Relaxed structures from a DFT study of GaAs (F-43m); in compression along [110]

They can include metastable forms, forms that only their symmetry keeps from distorting, and reference structures, such as a clean host or a free molecule. Many lattices were held, and may come from another functional.

The crystal (GaAs), relaxed in r2SCAN with its compressive strain held at 0.8% and its other strains free:
{"group": "Imm2", "cell": {"a": 3.977, "b": 4.01, "c": 5.689}, "sites": [["As", "2a", 0, 0, 0.7506], ["Ga", "2b", 0, 0.5, 0.9994]]}

The crystal (GaAs), relaxed in r2SCAN with its compressive strain held at 2% and its other strains free:
{"group": "Imm2", "cell": {"a": 3.929, "b": 4.011, "c": 5.717}, "sites": [["As", "2a", 0, 0, 0.7514], ["Ga", "2b", 0, 0.5, 0.9986]]}

The crystal (GaAs), relaxed in r2SCAN with its compressive strain held at 4% and its other strains free:
{"group": "Imm2", "cell": {"a": 3.849, "b": 4.013, "c": 5.764}, "sites": [["As", "2b", 0, 0.5, 0.7528], ["Ga", "2a", 0, 0, 0.9972]]}

The crystal (GaAs), relaxed in r2SCAN with its compressive strain held at 6% and its other strains free:
{"group": "Imm2", "cell": {"a": 3.769, "b": 4.015, "c": 5.81}, "sites": [["As", "2b", 0, 0.5, 0.7543], ["Ga", "2a", 0, 0, 0.9957]]}

The crystal (GaAs), relaxed in r2SCAN with its compressive strain held at 8% and its other strains free:
{"group": "Imm2", "cell": {"a": 3.689, "b": 4.018, "c": 5.85}, "sites": [["As", "2b", 0, 0.5, 0.7559], ["Ga", "2a", 0, 0, 0.9941]]}

The crystal (GaAs), relaxed in r2SCAN with its compressive strain held at 10% and its other strains free:
{"group": "Imm2", "cell": {"a": 3.608, "b": 4.021, "c": 5.898}, "sites": [["As", "2b", 0, 0.5, 0.7577], ["Ga", "2a", 0, 0, 0.9923]]}

The crystal (GaAs), relaxed in r2SCAN with its compressive strain held at 12% and its other strains free:
{"group": "Imm2", "cell": {"a": 3.528, "b": 4.027, "c": 5.931}, "sites": [["As", "2b", 0, 0.5, 0.7593], ["Ga", "2a", 0, 0, 0.9907]]}

The crystal (GaAs), relaxed in r2SCAN with its compressive strain held at 14% and its other strains free:
{"group": "Imm2", "cell": {"a": 3.448, "b": 4.039, "c": 5.977}, "sites": [["As", "2b", 0, 0.5, 0.7614], ["Ga", "2a", 0, 0, 0.9886]]}

The crystal (GaAs), relaxed in r2SCAN with its compressive strain held at 18% and its other strains free:
{"group": "Imm2", "cell": {"a": 3.288, "b": 4.168, "c": 6.0}, "sites": [["As", "2b", 0, 0.5, 0.7701], ["Ga", "2a", 0, 0, 0.9799]]}

The crystal (GaAs), relaxed in r2SCAN with its compressive strain held at 16% and its other strains free:
{"group": "Imm2", "cell": {"a": 3.368, "b": 4.081, "c": 6.003}, "sites": [["As", "2b", 0, 0.5, 0.765], ["Ga", "2a", 0, 0, 0.985]]}

The crystal (GaAs), relaxed in r2SCAN with its compressive strain held at 16.64% and its other strains free:
{"group": "Imm2", "cell": {"a": 3.342, "b": 4.105, "c": 6.002}, "sites": [["As", "2b", 0, 0.5, 0.7665], ["Ga", "2a", 0, 0, 0.9835]]}

The crystal (GaAs), relaxed in PBEsol with its compressive strain held at 0.8% and its other strains free:
{"group": "Imm2", "cell": {"a": 3.971, "b": 4.002, "c": 5.683}, "sites": [["As", "2b", 0, 0.5, 0.2495], ["Ga", "2a", 0, 0, 0.0005]]}

The crystal (GaAs), relaxed in PBEsol with its compressive strain held at 2% and its other strains free:
{"group": "Imm2", "cell": {"a": 3.923, "b": 4.005, "c": 5.712}, "sites": [["As", "2a", 0, 0, 0.7514], ["Ga", "2b", 0, 0.5, 0.9986]]}

The crystal (GaAs), relaxed in PBEsol with its compressive strain held at 4% and its other strains free:
{"group": "Imm2", "cell": {"a": 3.843, "b": 4.007, "c": 5.759}, "sites": [["As", "2b", 0, 0.5, 0.7529], ["Ga", "2a", 0, 0, 0.9971]]}

The crystal (GaAs), relaxed in PBEsol with its compressive strain held at 6% and its other strains free:
{"group": "Imm2", "cell": {"a": 3.763, "b": 4.01, "c": 5.805}, "sites": [["As", "2b", 0, 0.5, 0.7546], ["Ga", "2a", 0, 0, 0.9954]]}

The crystal (GaAs), relaxed in PBEsol with its compressive strain held at 8% and its other strains free:
{"group": "Imm2", "cell": {"a": 3.683, "b": 4.015, "c": 5.85}, "sites": [["As", "2a", 0, 0, 0.7563], ["Ga", "2b", 0, 0.5, 0.9937]]}

The crystal (GaAs), relaxed in PBEsol with its compressive strain held at 10% and its other strains free:
{"group": "Imm2", "cell": {"a": 3.603, "b": 4.021, "c": 5.898}, "sites": [["As", "2b", 0, 0.5, 0.7581], ["Ga", "2a", 0, 0, 0.9919]]}

The crystal (GaAs), relaxed in PBEsol with its compressive strain held at 12% and its other strains free:
{"group": "Imm2", "cell": {"a": 3.523, "b": 4.03, "c": 5.943}, "sites": [["As", "2b", 0, 0.5, 0.7601], ["Ga", "2a", 0, 0, 0.9899]]}

The crystal (GaAs), relaxed in PBEsol with its compressive strain held at 14% and its other strains free:
{"group": "Imm2", "cell": {"a": 3.443, "b": 4.048, "c": 5.996}, "sites": [["As", "2a", 0, 0, 0.7627], ["Ga", "2b", 0, 0.5, 0.9873]]}

The crystal (GaAs), relaxed in PBEsol with its compressive strain held at 18% and its other strains free:
{"group": "Imm2", "cell": {"a": 3.283, "b": 4.323, "c": 5.925}, "sites": [["As", "2b", 0, 0.5, 0.7766], ["Ga", "2a", 0, 0, 0.9734]]}

The crystal (GaAs), relaxed in PBEsol with its compressive strain held at 17% and its other strains free:
{"group": "Imm2", "cell": {"a": 3.323, "b": 4.189, "c": 5.971}, "sites": [["As", "2b", 0, 0.5, 0.7708], ["Ga", "2a", 0, 0, 0.9792]]}

The crystal (GaAs), relaxed in PBEsol with its compressive strain held at 16.5% and its other strains free:
{"group": "Imm2", "cell": {"a": 3.343, "b": 4.152, "c": 5.982}, "sites": [["As", "2a", 0, 0, 0.7689], ["Ga", "2b", 0, 0.5, 0.9811]]}

The crystal (GaAs), relaxed in PBEsol with its compressive strain held at 16% and its other strains free:
{"group": "Imm2", "cell": {"a": 3.363, "b": 4.127, "c": 5.988}, "sites": [["As", "2b", 0, 0.5, 0.7674], ["Ga", "2a", 0, 0, 0.9826]]}

The crystal (GaAs), relaxed in PBEsol with its compressive strain held at 15.47% and its other strains free:
{"group": "Imm2", "cell": {"a": 3.384, "b": 4.105, "c": 5.99}, "sites": [["As", "2b", 0, 0.5, 0.7661], ["Ga", "2a", 0, 0, 0.9839]]}

The crystal (GaAs), relaxed in RPBE with its compressive strain held at 0.8% and its other strains free:
{"group": "Imm2", "cell": {"a": 4.072, "b": 4.107, "c": 5.821}, "sites": [["As", "2b", 0, 0.5, 0.7506], ["Ga", "2a", 0, 0, 0.9994]]}

The crystal (GaAs), relaxed in RPBE with its compressive strain held at 2% and its other strains free:
{"group": "Imm2", "cell": {"a": 4.023, "b": 4.107, "c": 5.851}, "sites": [["As", "2b", 0, 0.5, 0.7513], ["Ga", "2a", 0, 0, 0.9987]]}

The crystal (GaAs), relaxed in RPBE with its compressive strain held at 4% and its other strains free:
{"group": "Imm2", "cell": {"a": 3.941, "b": 4.109, "c": 5.895}, "sites": [["As", "2b", 0, 0.5, 0.7526], ["Ga", "2a", 0, 0, 0.9974]]}

The crystal (GaAs), relaxed in RPBE with its compressive strain held at 6% and its other strains free:
{"group": "Imm2", "cell": {"a": 3.859, "b": 4.11, "c": 5.938}, "sites": [["As", "2a", 0, 0, 0.754], ["Ga", "2b", 0, 0.5, 0.996]]}

The crystal (GaAs), relaxed in RPBE with its compressive strain held at 8% and its other strains free:
{"group": "Imm2", "cell": {"a": 3.777, "b": 4.114, "c": 5.984}, "sites": [["As", "2b", 0, 0.5, 0.7556], ["Ga", "2a", 0, 0, 0.9944]]}

The crystal (GaAs), relaxed in RPBE with its compressive strain held at 10% and its other strains free:
{"group": "Imm2", "cell": {"a": 3.694, "b": 4.117, "c": 6.024}, "sites": [["As", "2b", 0, 0.5, 0.7572], ["Ga", "2a", 0, 0, 0.9928]]}

The crystal (GaAs), relaxed in RPBE with its compressive strain held at 12% and its other strains free:
{"group": "Imm2", "cell": {"a": 3.612, "b": 4.127, "c": 6.078}, "sites": [["As", "2b", 0, 0.5, 0.7592], ["Ga", "2a", 0, 0, 0.9908]]}

The crystal (GaAs), relaxed in RPBE with its compressive strain held at 14% and its other strains free:
{"group": "Imm2", "cell": {"a": 3.53, "b": 4.142, "c": 6.132}, "sites": [["As", "2a", 0, 0, 0.7615], ["Ga", "2b", 0, 0.5, 0.9885]]}

The crystal (GaAs), relaxed in RPBE with its compressive strain held at 18% and its other strains free:
{"group": "Imm2", "cell": {"a": 3.366, "b": 4.268, "c": 6.251}, "sites": [["As", "2b", 0, 0.5, 0.7692], ["Ga", "2a", 0, 0, 0.9808]]}

The crystal (GaAs), relaxed in RPBE with its compressive strain held at 17% and its other strains free:
{"group": "Imm2", "cell": {"a": 3.407, "b": 4.199, "c": 6.22}, "sites": [["As", "2a", 0, 0, 0.7661], ["Ga", "2b", 0, 0.5, 0.9839]]}

The crystal (GaAs), relaxed in RPBE with its compressive strain held at 16% and its other strains free:
{"group": "Imm2", "cell": {"a": 3.448, "b": 4.17, "c": 6.187}, "sites": [["As", "2b", 0, 0.5, 0.7641], ["Ga", "2a", 0, 0, 0.9859]]}
